Relaxed structures from a DFT study of 4H-SiC (P63mc) with Sn on 6.25% of the C sites (3.0×10²¹ cm⁻³); periodic array of neutral dopants, site beside 4 Si (hexagonal), at the undoped r2SCAN lattice

They can include metastable forms, forms that only their symmetry keeps from distorting, and reference structures, such as a clean host or a free molecule. Many lattices were held, and may come from another functional.

A doped cell (SnSi16C15), relaxed in r2SCAN on the undoped crystal's lattice:
{"group": "P3m1", "cell": {"a": 6.156, "c": 10.077}, "sites": [["C", "1a", 0, 0, 0.687], ["C", "1b", "1/3", "2/3", 0.9375], ["C", "1c", "2/3", "1/3", 0.4396], ["C", "3d", 0.0005, 0.5002, 0.6875], ["C", "3d", 0.1693, 0.3386, 0.4486], ["C", "3d", 0.3421, 0.171, 0.9277], ["C", "3d", 0.5066, 0.0133, 0.1818], ["Si", "1a", 0, 0, 0.4997], ["Si", "1a", 0, 0, 0.96], ["Si", "1b", "1/3", "2/3", 0.7497], ["Si", "1c", "2/3", "1/3", 0.251], ["Si", "3d", 0.206, 0.4121, 0.2691], ["Si", "3d", 0.3383, 0.1692, 0.7451], ["Si", "3d", 0.5002, 0.0005, 0.5056], ["Si", "3d", 0.501, 0.002, 0.9961], ["Sn", "1a", 0, 0, 0.1871]]}

A doped cell (SnSi16C15), relaxed in r2SCAN on the undoped crystal's lattice:
{"group": "P3m1", "cell": {"a": 6.156, "c": 10.077}, "sites": [["C", "1a", 0, 0, 0.1861], ["C", "1a", 0, 0, 0.6867], ["C", "1b", "1/3", "2/3", 0.9392], ["C", "3d", 0.0026, 0.5013, 0.7017], ["C", "3d", 0.0089, 0.5045, 0.1783], ["C", "3d", 0.1617, 0.3234, 0.4327], ["C", "3d", 0.3315, 0.1657, 0.9392], ["Si", "1a", 0, 0, 0.0008], ["Si", "1a", 0, 0, 0.4992], ["Si", "1b", "1/3", "2/3", 0.7601], ["Si", "1c", "2/3", "1/3", 0.2127], ["Si", "3d", 0.005, 0.5025, 0.9957], ["Si", "3d", 0.0805, 0.5403, 0.5238], ["Si", "3d", 0.1669, 0.3337, 0.246], ["Si", "3d", 0.3319, 0.166, 0.7538], ["Sn", "1c", "2/3", "1/3", 0.4406]]}
